Relaxed structures from a DFT study of these cases:
- a 2-atom Ag cluster on Si(111), with one CH3 on each top Si atom
- a single Ag adatom on Si(111), with one CH3 on each top Si atom
- a 3-atom Ag cluster on Si(111), with one CH3 on each top Si atom
- a 4-atom Ag cluster on Si(111), with one CH3 on each top Si atom
- a 5-atom Ag cluster on Si(111), with one CH3 on each top Si atom
- a 6-atom Ag cluster on Si(111), with one CH3 on each top Si atom

They can include metastable forms and reference structures, such as a clean host or a free molecule. Learned potentials proposed many of the starting structures, and made any amorphous part.

A slab (Ag6C9H36Si54), relaxed in r2SCAN+rVV10 with the first 27 atoms held:
105
Lattice="11.531 0 0 -5.7655 9.9861 0 0 0 29.4" pbc="T T F"
H 1.919 1.111 2
H 5.762 1.111 2
H 9.606 1.111 2
H -0.003 4.44 2
H 3.841 4.44 2
H 7.684 4.44 2
H -1.925 7.769 2
H 1.919 7.769 2
H 5.762 7.769 2
Si 1.919 1.111 3.496
Si 5.762 1.111 3.496
Si 9.606 1.111 3.496
Si -0.003 4.44 3.496
Si 3.841 4.44 3.496
Si 7.684 4.44 3.496
Si -1.925 7.769 3.496
Si 1.919 7.769 3.496
Si 5.762 7.769 3.496
Si 3.841 0.002 4.28
Si 7.684 0.002 4.28
Si 11.528 0.002 4.28
Si 1.919 3.33 4.28
Si 5.762 3.33 4.28
Si 9.606 3.33 4.28
Si -0.003 6.659 4.28
Si 3.841 6.659 4.28
Si 7.684 6.659 4.28
Si 3.837 0.003 6.635
Si 7.681 0 6.633
Si 11.525 0.003 6.635
Si 1.916 3.333 6.634
Si 5.759 3.332 6.633
Si 9.604 3.332 6.633
Si -0.004 6.66 6.632
Si 3.837 6.661 6.632
Si 7.681 6.662 6.633
Si -0.008 2.224 7.428
Si 3.834 2.224 7.428
Si 7.679 2.22 7.421
Si -1.928 5.554 7.423
Si 1.914 5.553 7.43
Si 5.755 5.554 7.423
Si -3.852 8.882 7.43
Si -0.009 8.879 7.427
Si 3.835 8.88 7.429
Si -0.006 2.227 9.782
Si 3.832 2.228 9.782
Si 7.679 2.221 9.772
Si -1.928 5.557 9.774
Si 1.914 5.557 9.785
Si 5.756 5.557 9.775
Si -3.853 8.885 9.784
Si -0.01 8.878 9.781
Si 3.836 8.879 9.783
Si 1.911 1.118 10.586
Si 5.752 1.114 10.566
Si 9.599 1.115 10.569
Si -0.012 4.449 10.577
Si 3.834 4.449 10.579
Si 7.677 4.443 10.553
Si -1.936 7.773 10.582
Si 1.91 7.776 10.587
Si 5.756 7.773 10.583
C 7.671 4.445 12.447
C 1.907 1.12 12.492
C 5.748 1.126 12.476
C 9.595 1.119 12.481
C -0.027 4.452 12.486
C 3.834 4.458 12.489
C -1.948 7.769 12.489
C 1.899 7.779 12.492
C 5.752 7.77 12.49
H 6.145 2.081 12.837
H 6.663 4.32 12.85
H 8.062 5.386 12.844
H 2.517 0.304 12.884
H 6.371 0.325 12.879
H 10.195 0.3 12.88
H 0.895 0.998 12.883
H 4.737 1.006 12.87
H 8.576 1.017 12.865
H 2.306 2.057 12.884
H 10.007 2.062 12.855
H 0.579 3.639 12.892
H 4.449 3.647 12.885
H 8.286 3.641 12.859
H -1.048 4.327 12.86
H 2.825 4.342 12.889
H 0.363 5.394 12.877
H 4.24 5.402 12.864
H -1.354 6.943 12.888
H 6.357 6.948 12.883
H 2.52 6.973 12.888
H 0.887 7.645 12.879
H -2.965 7.654 12.873
H 4.741 7.653 12.884
H -1.542 8.698 12.892
H 2.285 8.721 12.885
H 6.158 8.703 12.885
Ag 6.271 2.254 15.348
Ag 9.053 2.257 15.334
Ag -1.621 4.898 15.4
Ag 5.426 4.903 15.393
Ag 7.669 6.537 15.463
Ag 7.665 4.131 16.596

A slab (Ag6C9H36Si54), relaxed in r2SCAN+rVV10 with the first 27 atoms held:
105
Lattice="11.531 0 0 -5.7655 9.9861 0 0 0 29.4" pbc="T T F"
H 1.919 1.111 2
H 5.762 1.111 2
H 9.606 1.111 2
H -0.003 4.44 2
H 3.841 4.44 2
H 7.684 4.44 2
H -1.925 7.769 2
H 1.919 7.769 2
H 5.762 7.769 2
Si 1.919 1.111 3.496
Si 5.762 1.111 3.496
Si 9.606 1.111 3.496
Si -0.003 4.44 3.496
Si 3.841 4.44 3.496
Si 7.684 4.44 3.496
Si -1.925 7.769 3.496
Si 1.919 7.769 3.496
Si 5.762 7.769 3.496
Si 3.841 0.002 4.28
Si 7.684 0.002 4.28
Si 11.528 0.002 4.28
Si 1.919 3.33 4.28
Si 5.762 3.33 4.28
Si 9.606 3.33 4.28
Si -0.003 6.659 4.28
Si 3.841 6.659 4.28
Si 7.684 6.659 4.28
Si 3.837 0.004 6.634
Si 7.68 0.003 6.633
Si 11.526 0.003 6.633
Si 1.916 3.332 6.632
Si 5.757 3.334 6.633
Si 9.603 3.333 6.633
Si -0.005 6.66 6.634
Si 3.837 6.659 6.632
Si 7.681 6.661 6.635
Si -0.007 2.225 7.423
Si 3.834 2.224 7.429
Si 7.676 2.225 7.422
Si -1.93 5.553 7.429
Si 1.914 5.551 7.428
Si 5.757 5.554 7.43
Si -3.852 8.882 7.43
Si -0.009 8.88 7.427
Si 3.835 8.879 7.422
Si -0.008 2.228 9.775
Si 3.829 2.229 9.783
Si 7.674 2.23 9.773
Si -1.929 5.557 9.783
Si 1.913 5.552 9.783
Si 5.753 5.559 9.785
Si -3.852 8.885 9.784
Si -0.011 8.882 9.781
Si 3.834 8.882 9.773
Si 1.906 1.118 10.584
Si 5.75 1.119 10.567
Si 9.594 1.119 10.553
Si -0.012 4.444 10.582
Si 3.832 4.447 10.587
Si 7.675 4.45 10.572
Si -1.934 7.775 10.586
Si 1.91 7.773 10.572
Si 5.753 7.779 10.582
C 9.595 1.117 12.448
C 1.901 1.117 12.491
C 5.747 1.115 12.479
C -0.008 4.433 12.49
C 3.831 4.449 12.493
C 7.681 4.439 12.481
C -1.933 7.769 12.492
C 1.914 7.78 12.481
C 5.751 7.787 12.489
H 10.218 0.312 12.846
H 9.986 2.056 12.848
H 8.305 3.615 12.844
H 2.495 0.291 12.886
H 6.375 0.301 12.854
H 0.885 1.015 12.884
H 4.739 0.983 12.875
H 8.591 0.984 12.86
H 2.316 2.046 12.887
H 6.146 2.059 12.862
H 0.598 3.605 12.868
H 4.455 3.644 12.886
H -1.018 4.31 12.889
H 2.821 4.312 12.884
H 6.676 4.303 12.883
H 0.401 5.36 12.894
H 4.217 5.392 12.883
H 8.085 5.373 12.878
H -1.314 6.958 12.88
H 2.535 6.971 12.873
H 6.363 6.976 12.89
H -2.944 7.638 12.883
H 0.907 7.664 12.885
H 4.741 7.674 12.887
H -1.541 8.708 12.887
H 2.318 8.729 12.851
H 6.151 8.731 12.87
Ag 6.971 1.099 15.309
Ag -0.3 2.527 15.443
Ag 8.583 3.365 15.366
Ag 2.862 8.848 15.37
Ag 5.494 9.737 15.454
Ag 9.288 1.122 16.593

A slab (Ag6C9H36Si54), relaxed in r2SCAN+rVV10 with the first 27 atoms held:
105
Lattice="11.531 0 0 -5.7655 9.9861 0 0 0 29.4" pbc="T T F"
H 1.919 1.111 2
H 5.762 1.111 2
H 9.606 1.111 2
H -0.003 4.44 2
H 3.841 4.44 2
H 7.684 4.44 2
H -1.925 7.769 2
H 1.919 7.769 2
H 5.762 7.769 2
Si 1.919 1.111 3.496
Si 5.762 1.111 3.496
Si 9.606 1.111 3.496
Si -0.003 4.44 3.496
Si 3.841 4.44 3.496
Si 7.684 4.44 3.496
Si -1.925 7.769 3.496
Si 1.919 7.769 3.496
Si 5.762 7.769 3.496
Si 3.841 0.002 4.28
Si 7.684 0.002 4.28
Si 11.528 0.002 4.28
Si 1.919 3.33 4.28
Si 5.762 3.33 4.28
Si 9.606 3.33 4.28
Si -0.003 6.659 4.28
Si 3.841 6.659 4.28
Si 7.684 6.659 4.28
Si 3.842 0.001 6.627
Si 7.685 0.001 6.625
Si 11.527 0.001 6.627
Si 1.919 3.329 6.628
Si 5.763 3.329 6.627
Si 9.606 3.328 6.627
Si -0.002 6.659 6.627
Si 3.84 6.659 6.627
Si 7.684 6.658 6.627
Si -0.003 2.22 7.413
Si 3.841 2.219 7.413
Si 7.684 2.218 7.413
Si -1.923 5.548 7.409
Si 1.919 5.549 7.413
Si 5.761 5.548 7.408
Si -3.846 8.879 7.409
Si -0.001 8.878 7.413
Si 3.839 8.879 7.413
Si -0.004 2.218 9.763
Si 3.844 2.218 9.762
Si 7.685 2.216 9.762
Si -1.924 5.547 9.755
Si 5.762 5.548 9.754
Si 1.919 5.551 9.762
Si -3.845 8.877 9.755
Si 0.002 8.879 9.761
Si 3.838 8.879 9.761
Si 1.92 1.11 10.548
Si -0.002 4.438 10.548
Si 3.841 4.438 10.547
Si 7.683 4.437 10.539
Si -1.922 7.767 10.539
Si 5.762 7.768 10.539
Si 5.764 1.11 10.56
Si 9.607 1.11 10.56
Si 1.92 7.767 10.56
C 7.681 4.444 12.443
C -1.926 7.766 12.443
C 5.761 7.763 12.443
C 1.921 1.105 12.46
C 5.761 1.11 12.467
C 9.607 1.112 12.467
C -0.006 4.438 12.459
C 3.84 4.439 12.458
C 1.919 7.762 12.467
H 2.527 0.277 12.838
H 0.907 0.984 12.847
H 4.447 3.618 12.848
H 8.294 3.633 12.844
H -1.026 4.322 12.839
H 6.67 4.327 12.839
H 0.392 5.377 12.849
H 4.257 5.375 12.841
H 8.081 5.383 12.832
H -1.331 6.94 12.841
H 6.371 6.945 12.834
H 4.751 7.639 12.838
H -2.942 7.658 12.832
H -1.517 8.697 12.841
H 6.166 8.696 12.842
H 6.365 0.29 12.859
H 10.22 0.298 12.861
H 4.747 0.993 12.857
H 8.596 0.991 12.859
H 2.331 2.036 12.856
H 6.166 2.044 12.861
H 10.005 2.051 12.857
H 0.599 3.619 12.854
H 2.827 4.333 12.851
H 2.527 6.943 12.857
H 0.907 7.647 12.86
H 2.327 8.695 12.861
Ag -3.756 9.678 15.44
Ag -1.298 4.99 15.455
Ag 4.948 5.208 15.489
Ag 7.589 5.047 15.682
Ag -2.477 7.361 15.65
Ag 6.318 7.474 15.672

A slab (Ag6C9H36Si54), relaxed in r2SCAN+rVV10 with the first 27 atoms held:
105
Lattice="11.531 0 0 -5.7655 9.9861 0 0 0 29.4" pbc="T T F"
H 1.919 1.111 2
H 5.762 1.111 2
H 9.606 1.111 2
H -0.003 4.44 2
H 3.841 4.44 2
H 7.684 4.44 2
H -1.925 7.769 2
H 1.919 7.769 2
H 5.762 7.769 2
Si 1.919 1.111 3.496
Si 5.762 1.111 3.496
Si 9.606 1.111 3.496
Si -0.003 4.44 3.496
Si 3.841 4.44 3.496
Si 7.684 4.44 3.496
Si -1.925 7.769 3.496
Si 1.919 7.769 3.496
Si 5.762 7.769 3.496
Si 3.841 0.002 4.28
Si 7.684 0.002 4.28
Si 11.528 0.002 4.28
Si 1.919 3.33 4.28
Si 5.762 3.33 4.28
Si 9.606 3.33 4.28
Si -0.003 6.659 4.28
Si 3.841 6.659 4.28
Si 7.684 6.659 4.28
Si 3.839 0.002 6.629
Si 7.685 0.002 6.629
Si 11.528 0.002 6.627
Si 1.918 3.329 6.629
Si 5.762 3.33 6.63
Si 9.606 3.329 6.629
Si -0.004 6.659 6.628
Si 3.841 6.66 6.629
Si 7.683 6.66 6.629
Si -0.003 2.219 7.413
Si 3.84 2.22 7.413
Si 7.684 2.221 7.413
Si -1.926 5.549 7.408
Si 1.92 5.549 7.408
Si 5.762 5.55 7.413
Si -3.849 8.879 7.413
Si -0.004 8.88 7.408
Si 3.842 8.88 7.413
Si -0.003 2.218 9.763
Si 3.838 2.22 9.764
Si 7.686 2.22 9.764
Si -1.926 5.549 9.756
Si 1.919 5.55 9.756
Si 5.762 5.552 9.764
Si -3.85 8.88 9.764
Si -0.004 8.879 9.756
Si 3.843 8.881 9.764
Si 5.762 1.112 10.547
Si -0.003 4.439 10.539
Si 3.84 4.44 10.547
Si 7.683 4.44 10.547
Si -1.927 7.769 10.539
Si 1.919 7.77 10.538
Si 1.918 1.111 10.56
Si 9.606 1.112 10.559
Si 5.761 7.769 10.559
C -0.002 4.442 12.443
C -1.924 7.763 12.443
C 1.912 7.77 12.443
C 1.92 1.111 12.467
C 5.761 1.108 12.457
C 9.601 1.118 12.466
C 3.833 4.438 12.458
C 7.682 4.444 12.458
C 5.758 7.766 12.466
H 6.384 0.295 12.84
H 4.749 0.966 12.844
H 0.588 3.615 12.842
H 8.295 3.629 12.849
H 2.814 4.313 12.836
H -1.016 4.352 12.841
H 0.423 5.37 12.835
H 4.222 5.381 12.848
H 8.089 5.384 12.84
H -1.312 6.946 12.833
H 2.508 6.946 12.843
H -2.934 7.639 12.84
H 0.896 7.66 12.831
H -1.52 8.696 12.843
H 2.319 8.702 12.842
H 2.533 0.297 12.86
H 10.228 0.317 12.862
H 0.909 0.988 12.858
H 8.591 0.973 12.855
H 2.316 2.05 12.859
H 6.149 2.049 12.854
H 9.979 2.064 12.857
H 4.444 3.625 12.854
H 6.669 4.329 12.851
H 6.389 6.966 12.859
H 4.748 7.62 12.856
H 6.135 8.711 12.86
Ag -2.645 5.12 15.483
Ag 2.649 5.138 15.476
Ag -0.012 9.714 15.484
Ag 0.002 5.076 15.668
Ag -1.376 7.444 15.671
Ag 1.364 7.452 15.669

A slab (Ag6C9H36Si54), relaxed in r2SCAN+rVV10 with the first 27 atoms held:
105
Lattice="11.531 0 0 -5.7655 9.9861 0 0 0 29.4" pbc="T T F"
H 1.919 1.111 2
H 5.762 1.111 2
H 9.606 1.111 2
H -0.003 4.44 2
H 3.841 4.44 2
H 7.684 4.44 2
H -1.925 7.769 2
H 1.919 7.769 2
H 5.762 7.769 2
Si 1.919 1.111 3.496
Si 5.762 1.111 3.496
Si 9.606 1.111 3.496
Si -0.003 4.44 3.496
Si 3.841 4.44 3.496
Si 7.684 4.44 3.496
Si -1.925 7.769 3.496
Si 1.919 7.769 3.496
Si 5.762 7.769 3.496
Si 3.841 0.002 4.28
Si 7.684 0.002 4.28
Si 11.528 0.002 4.28
Si 1.919 3.33 4.28
Si 5.762 3.33 4.28
Si 9.606 3.33 4.28
Si -0.003 6.659 4.28
Si 3.841 6.659 4.28
Si 7.684 6.659 4.28
Si 3.841 0 6.628
Si 7.685 0.001 6.629
Si 1.92 3.329 6.627
Si 5.764 3.33 6.628
Si 9.606 3.329 6.627
Si -0.002 6.659 6.627
Si 3.844 6.66 6.626
Si 7.684 6.659 6.625
Si 5.763 9.984 6.626
Si -0.002 2.216 7.403
Si 3.843 2.219 7.409
Si 7.685 2.22 7.412
Si -1.925 5.55 7.403
Si 5.765 5.549 7.41
Si 1.923 5.55 7.402
Si -3.846 8.876 7.41
Si -0.002 8.878 7.411
Si 3.841 8.877 7.413
Si 0 2.213 9.748
Si -1.921 5.548 9.749
Si 1.927 5.55 9.747
Si 3.846 2.217 9.758
Si 7.686 2.22 9.762
Si 5.772 5.55 9.76
Si -3.844 8.871 9.76
Si -0.001 8.877 9.761
Si 3.844 8.875 9.764
Si 1.923 1.106 10.538
Si 9.609 1.109 10.546
Si 0.005 4.435 10.514
Si 3.849 4.439 10.534
Si 7.693 4.439 10.549
Si -1.921 7.763 10.548
Si 1.92 7.765 10.546
Si 5.766 1.109 10.554
Si 5.766 7.766 10.555
C -0.004 4.438 12.408
C 3.832 4.442 12.445
C 1.912 1.109 12.45
C 5.758 1.115 12.46
C 9.605 1.122 12.456
C 7.698 4.45 12.456
C -1.93 7.76 12.455
C 1.902 7.761 12.457
C 5.756 7.766 12.462
H 0.888 1.011 12.824
H 4.743 1.004 12.848
H 8.59 1.024 12.845
H 2.325 2.046 12.834
H 10.024 2.062 12.831
H 0.604 3.632 12.828
H -1.016 4.316 12.8
H 2.804 4.323 12.806
H 0.384 5.378 12.81
H 4.224 5.383 12.839
H 8.112 5.387 12.838
H 4.741 7.647 12.847
H -2.946 7.656 12.842
H 0.876 7.653 12.825
H 2.504 0.285 12.854
H 6.359 0.296 12.86
H 10.205 0.306 12.864
H 6.164 2.05 12.851
H 4.43 3.625 12.852
H 8.306 3.636 12.858
H 6.689 4.341 12.86
H -1.337 6.93 12.853
H 2.488 6.931 12.859
H 6.362 6.95 12.86
H -1.513 8.685 12.857
H 2.309 8.689 12.863
H 6.155 8.702 12.858
Ag 1.241 2.159 15.309
Ag 2.582 4.576 15.318
Ag 0.691 6.591 15.331
Ag -1.472 2.668 15.361
Ag -1.813 5.413 15.36
Ag 0.263 4.279 16.581

A slab (Ag6C9H36Si54), relaxed in r2SCAN+rVV10 with the first 27 atoms held:
105
Lattice="11.531 0 0 -5.7655 9.9861 0 0 0 29.4" pbc="T T F"
H 1.919 1.111 2
H 5.762 1.111 2
H 9.606 1.111 2
H -0.003 4.44 2
H 3.841 4.44 2
H 7.684 4.44 2
H -1.925 7.769 2
H 1.919 7.769 2
H 5.762 7.769 2
Si 1.919 1.111 3.496
Si 5.762 1.111 3.496
Si 9.606 1.111 3.496
Si -0.003 4.44 3.496
Si 3.841 4.44 3.496
Si 7.684 4.44 3.496
Si -1.925 7.769 3.496
Si 1.919 7.769 3.496
Si 5.762 7.769 3.496
Si 3.841 0.002 4.28
Si 7.684 0.002 4.28
Si 11.528 0.002 4.28
Si 1.919 3.33 4.28
Si 5.762 3.33 4.28
Si 9.606 3.33 4.28
Si -0.003 6.659 4.28
Si 3.841 6.659 4.28
Si 7.684 6.659 4.28
Si -0.003 0.003 6.626
Si 3.838 0.003 6.627
Si 7.683 0.004 6.628
Si 1.918 3.327 6.627
Si 5.762 3.331 6.63
Si 9.605 3.331 6.629
Si -0.005 6.659 6.628
Si 3.84 6.66 6.628
Si 7.683 6.66 6.629
Si -0.004 2.22 7.414
Si 3.841 2.22 7.415
Si 7.684 2.222 7.415
Si 1.918 5.546 7.405
Si -1.927 5.55 7.413
Si 5.762 5.551 7.415
Si -3.848 8.879 7.415
Si -0.006 8.88 7.406
Si 3.842 8.88 7.407
Si -0.005 2.215 9.764
Si 3.841 2.216 9.766
Si 7.684 2.222 9.765
Si -1.929 5.55 9.763
Si 1.918 5.543 9.751
Si 5.764 5.551 9.765
Si -3.85 8.88 9.765
Si -0.007 8.879 9.752
Si 3.84 8.88 9.753
Si -0.006 4.437 10.541
Si 3.841 4.437 10.543
Si -1.926 7.771 10.547
Si 1.917 7.764 10.521
Si 1.918 1.112 10.56
Si 5.765 1.108 10.554
Si 9.603 1.109 10.555
Si 7.683 4.44 10.559
Si 5.758 7.771 10.554
C 1.92 7.77 12.414
C 1.922 1.117 12.466
C 5.776 1.105 12.462
C 9.6 1.113 12.462
C -0.006 4.443 12.453
C 7.682 4.449 12.466
C 3.839 4.454 12.454
C -1.915 7.781 12.457
C 5.749 7.789 12.463
H 6.793 0.979 12.844
H 1.011 4.334 12.839
H -0.412 5.389 12.826
H 3.433 5.406 12.816
H 1.316 6.961 12.831
H -0.891 7.663 12.831
H 2.93 7.658 12.817
H -2.311 8.723 12.844
H 1.52 8.707 12.809
H 5.336 8.732 12.834
H 1.309 0.306 12.864
H 5.174 0.286 12.863
H 9.012 0.28 12.86
H 2.934 0.996 12.857
H 10.612 1.021 12.863
H 5.38 2.039 12.864
H 9.171 2.038 12.852
H 1.525 2.056 12.856
H -0.614 3.629 12.854
H 3.222 3.65 12.86
H 7.081 3.629 12.862
H 4.85 4.343 12.851
H 8.694 4.343 12.862
H 7.269 5.383 12.852
H -2.516 6.967 12.867
H 5.136 6.979 12.864
H 6.756 7.68 12.87
Ag 0.557 5.534 15.287
Ag 3.32 5.669 15.322
Ag -0.417 8.125 15.322
Ag 4.05 8.332 15.391
Ag 1.74 9.853 15.398
Ag 1.829 7.47 16.586

A slab (Ag6C9H36Si54), relaxed in PBEsol with the first 27 atoms held:
105
Lattice="11.531 0 0 -5.7655 9.9861 0 0 0 29.4" pbc="T T F"
H 1.919 1.111 2
H 5.762 1.111 2
H 9.606 1.111 2
H -0.003 4.44 2
H 3.841 4.44 2
H 7.684 4.44 2
H -1.925 7.769 2
H 1.919 7.769 2
H 5.762 7.769 2
Si 1.919 1.111 3.496
Si 5.762 1.111 3.496
Si 9.606 1.111 3.496
Si -0.003 4.44 3.496
Si 3.841 4.44 3.496
Si 7.684 4.44 3.496
Si -1.925 7.769 3.496
Si 1.919 7.769 3.496
Si 5.762 7.769 3.496
Si 3.841 0.002 4.28
Si 7.684 0.002 4.28
Si 11.528 0.002 4.28
Si 1.919 3.33 4.28
Si 5.762 3.33 4.28
Si 9.606 3.33 4.28
Si -0.003 6.659 4.28
Si 3.841 6.659 4.28
Si 7.684 6.659 4.28
Si 3.84 0.002 6.625
Si 7.685 0.002 6.625
Si 11.528 0.002 6.623
Si 1.919 3.33 6.625
Si 5.762 3.33 6.626
Si 9.606 3.329 6.625
Si -0.003 6.659 6.625
Si 3.841 6.66 6.625
Si 7.683 6.659 6.625
Si -0.003 2.219 7.405
Si 3.84 2.221 7.408
Si 7.684 2.221 7.408
Si -1.926 5.548 7.404
Si 1.92 5.549 7.404
Si 5.762 5.55 7.408
Si -3.848 8.879 7.405
Si -0.003 8.88 7.404
Si 3.842 8.879 7.405
Si -1.925 5.549 9.749
Si 1.919 5.55 9.749
Si -0.003 8.878 9.749
Si -0.003 2.219 9.752
Si 3.84 2.22 9.756
Si 7.685 2.22 9.756
Si 5.763 5.551 9.756
Si -3.848 8.879 9.753
Si 3.842 8.88 9.753
Si 1.918 1.111 10.545
Si 5.763 1.111 10.541
Si 9.607 1.112 10.545
Si -0.003 4.439 10.532
Si 3.84 4.44 10.541
Si 7.685 4.44 10.541
Si -1.926 7.769 10.532
Si 1.92 7.77 10.532
Si 5.762 7.769 10.545
C 0 4.44 12.436
C -1.926 7.763 12.436
C 1.915 7.772 12.436
C 1.92 1.11 12.451
C 5.761 1.109 12.452
C 9.603 1.117 12.45
C 3.835 4.44 12.452
C 7.684 4.441 12.453
C 5.759 7.767 12.45
H 2.57 0.313 12.845
H 6.417 0.31 12.841
H 10.266 0.331 12.847
H 0.905 0.946 12.844
H 4.743 0.929 12.838
H 8.59 0.933 12.841
H 2.284 2.073 12.844
H 6.118 2.073 12.847
H 9.951 2.086 12.842
H 0.629 3.627 12.833
H 4.484 3.642 12.847
H 8.333 3.64 12.842
H -1.018 4.31 12.839
H 2.813 4.278 12.837
H 6.666 4.286 12.844
H 0.393 5.391 12.832
H 4.196 5.407 12.841
H 8.061 5.404 12.841
H -1.279 6.961 12.83
H 2.546 6.964 12.84
H 6.426 6.983 12.844
H -2.941 7.6 12.832
H 0.895 7.624 12.83
H 4.746 7.582 12.842
H -1.552 8.719 12.84
H 2.291 8.729 12.833
H 6.105 8.735 12.845
Ag -2.634 5.128 15.488
Ag 2.638 5.144 15.48
Ag -0.011 9.703 15.489
Ag 0.002 5.083 15.679
Ag -1.37 7.442 15.681
Ag 1.359 7.45 15.68

A slab (Ag6C9H36Si54), relaxed in rev-vdW-DF2 with the first 27 atoms held:
105
Lattice="11.531 0 0 -5.7655 9.9861 0 0 0 29.4" pbc="T T F"
H 1.919 1.111 2
H 5.762 1.111 2
H 9.606 1.111 2
H -0.003 4.44 2
H 3.841 4.44 2
H 7.684 4.44 2
H -1.925 7.769 2
H 1.919 7.769 2
H 5.762 7.769 2
Si 1.919 1.111 3.496
Si 5.762 1.111 3.496
Si 9.606 1.111 3.496
Si -0.003 4.44 3.496
Si 3.841 4.44 3.496
Si 7.684 4.44 3.496
Si -1.925 7.769 3.496
Si 1.919 7.769 3.496
Si 5.762 7.769 3.496
Si 3.841 0.002 4.28
Si 7.684 0.002 4.28
Si 11.528 0.002 4.28
Si 1.919 3.33 4.28
Si 5.762 3.33 4.28
Si 9.606 3.33 4.28
Si -0.003 6.659 4.28
Si 3.841 6.659 4.28
Si 7.684 6.659 4.28
Si 3.84 0.001 6.636
Si 7.685 0.002 6.636
Si 11.528 0.002 6.635
Si 1.918 3.329 6.636
Si 5.762 3.33 6.637
Si 9.607 3.329 6.636
Si -0.003 6.659 6.636
Si 3.841 6.66 6.636
Si 7.684 6.66 6.636
Si -0.003 2.219 7.429
Si 3.84 2.22 7.429
Si 7.685 2.221 7.428
Si -1.926 5.549 7.425
Si 1.92 5.549 7.425
Si 5.762 5.55 7.429
Si -3.848 8.879 7.429
Si -0.003 8.88 7.425
Si 3.842 8.879 7.429
Si -0.003 2.219 9.787
Si 3.839 2.219 9.787
Si 7.687 2.22 9.787
Si -1.925 5.55 9.78
Si 1.918 5.549 9.78
Si 5.762 5.552 9.787
Si -3.848 8.879 9.787
Si -0.002 8.878 9.78
Si 3.842 8.879 9.787
Si 1.919 1.111 10.587
Si 5.763 1.111 10.576
Si 9.607 1.111 10.586
Si -0.003 4.44 10.571
Si 3.84 4.439 10.576
Si 7.684 4.441 10.576
Si -1.924 7.769 10.57
Si 1.919 7.768 10.57
Si 5.763 7.769 10.586
C 1.922 1.111 12.503
C 5.759 1.111 12.496
C 9.603 1.116 12.503
C -0.001 4.442 12.485
C 3.839 4.441 12.496
C 7.684 4.438 12.496
C -1.922 7.764 12.484
C 1.915 7.769 12.484
C 5.76 7.766 12.503
H 2.558 0.305 12.897
H 6.397 0.304 12.889
H 10.249 0.321 12.901
H 0.907 0.965 12.9
H 4.741 0.956 12.883
H 8.589 0.953 12.895
H 2.302 2.066 12.896
H 6.134 2.067 12.89
H 9.968 2.076 12.896
H 0.616 3.622 12.881
H 4.473 3.633 12.89
H 8.315 3.625 12.886
H -1.02 4.32 12.882
H 2.82 4.298 12.886
H 6.666 4.3 12.889
H 0.401 5.387 12.878
H 4.22 5.397 12.885
H 8.075 5.389 12.889
H -1.289 6.955 12.876
H 2.538 6.955 12.883
H 6.41 6.971 12.896
H -2.938 7.618 12.88
H 0.897 7.635 12.877
H 4.747 7.601 12.896
H -1.537 8.714 12.883
H 2.306 8.718 12.88
H 6.124 8.724 12.899
Ag -2.676 5.11 15.733
Ag 2.677 5.118 15.728
Ag -0.006 9.749 15.735
Ag 0.001 5.061 15.87
Ag -1.387 7.456 15.871
Ag 1.381 7.46 15.871

A slab (Ag6C9H36Si54), relaxed in PBEsol with the first 27 atoms held:
105
Lattice="11.531 0 0 -5.7655 9.9861 0 0 0 29.4" pbc="T T F"
H 1.919 1.111 2
H 5.762 1.111 2
H 9.606 1.111 2
H -0.003 4.44 2
H 3.841 4.44 2
H 7.684 4.44 2
H -1.925 7.769 2
H 1.919 7.769 2
H 5.762 7.769 2
Si 1.919 1.111 3.496
Si 5.762 1.111 3.496
Si 9.606 1.111 3.496
Si -0.003 4.44 3.496
Si 3.841 4.44 3.496
Si 7.684 4.44 3.496
Si -1.925 7.769 3.496
Si 1.919 7.769 3.496
Si 5.762 7.769 3.496
Si 3.841 0.002 4.28
Si 7.684 0.002 4.28
Si 11.528 0.002 4.28
Si 1.919 3.33 4.28
Si 5.762 3.33 4.28
Si 9.606 3.33 4.28
Si -0.003 6.659 4.28
Si 3.841 6.659 4.28
Si 7.684 6.659 4.28
Si -0.002 0.002 6.623
Si 3.84 0.003 6.624
Si 7.684 0.003 6.625
Si 1.92 3.33 6.625
Si 5.763 3.332 6.626
Si 9.606 3.33 6.625
Si -0.003 6.66 6.626
Si 3.84 6.661 6.625
Si 7.683 6.66 6.625
Si -0.002 2.22 7.404
Si 3.842 2.222 7.407
Si 7.685 2.222 7.408
Si 1.919 5.549 7.404
Si -1.926 5.551 7.405
Si 5.762 5.551 7.407
Si -3.846 8.879 7.406
Si -0.005 8.88 7.404
Si 3.842 8.881 7.404
Si -0.004 8.88 9.75
Si 3.841 8.878 9.749
Si -0.005 2.209 9.751
Si 3.842 2.215 9.755
Si 7.684 2.219 9.754
Si -1.931 5.549 9.753
Si 1.918 5.548 9.752
Si 5.764 5.552 9.754
Si -3.85 8.877 9.754
Si 1.92 1.108 10.545
Si 5.765 1.109 10.548
Si 9.602 1.107 10.548
Si -0.007 4.432 10.521
Si 3.842 4.437 10.534
Si 7.681 4.438 10.546
Si -1.924 7.77 10.539
Si 1.918 7.77 10.53
Si 5.759 7.77 10.547
C 1.929 1.113 12.45
C -0.014 4.43 12.438
C 3.851 4.446 12.449
C 1.925 7.795 12.427
C 5.777 1.118 12.454
C 9.619 1.123 12.453
C 7.68 4.446 12.451
C -1.927 7.785 12.451
C 5.764 7.787 12.453
H 2.951 0.972 12.836
H 6.803 0.996 12.84
H 10.644 0.997 12.836
H 1.548 2.067 12.846
H 5.379 2.067 12.845
H 9.229 2.078 12.838
H -0.634 3.611 12.832
H 7.057 3.628 12.847
H 1.018 4.311 12.816
H 4.875 4.326 12.836
H 8.698 4.318 12.85
H -0.419 5.394 12.802
H 3.446 5.411 12.816
H 7.281 5.396 12.839
H -0.898 7.673 12.842
H 2.943 7.666 12.831
H 6.784 7.653 12.847
H -2.337 8.735 12.829
H 5.375 8.746 12.834
H 1.537 8.751 12.814
H 1.298 0.304 12.851
H 5.168 0.298 12.868
H 9.002 0.312 12.875
H 3.226 3.632 12.851
H -2.536 6.961 12.855
H 1.3 6.993 12.857
H 5.132 6.984 12.868
Ag 0.505 5.395 15.09
Ag 3.255 5.59 15.219
Ag -0.521 7.929 15.395
Ag 3.899 8.225 15.676
Ag 1.572 9.66 15.726
Ag 1.68 7.165 16.641
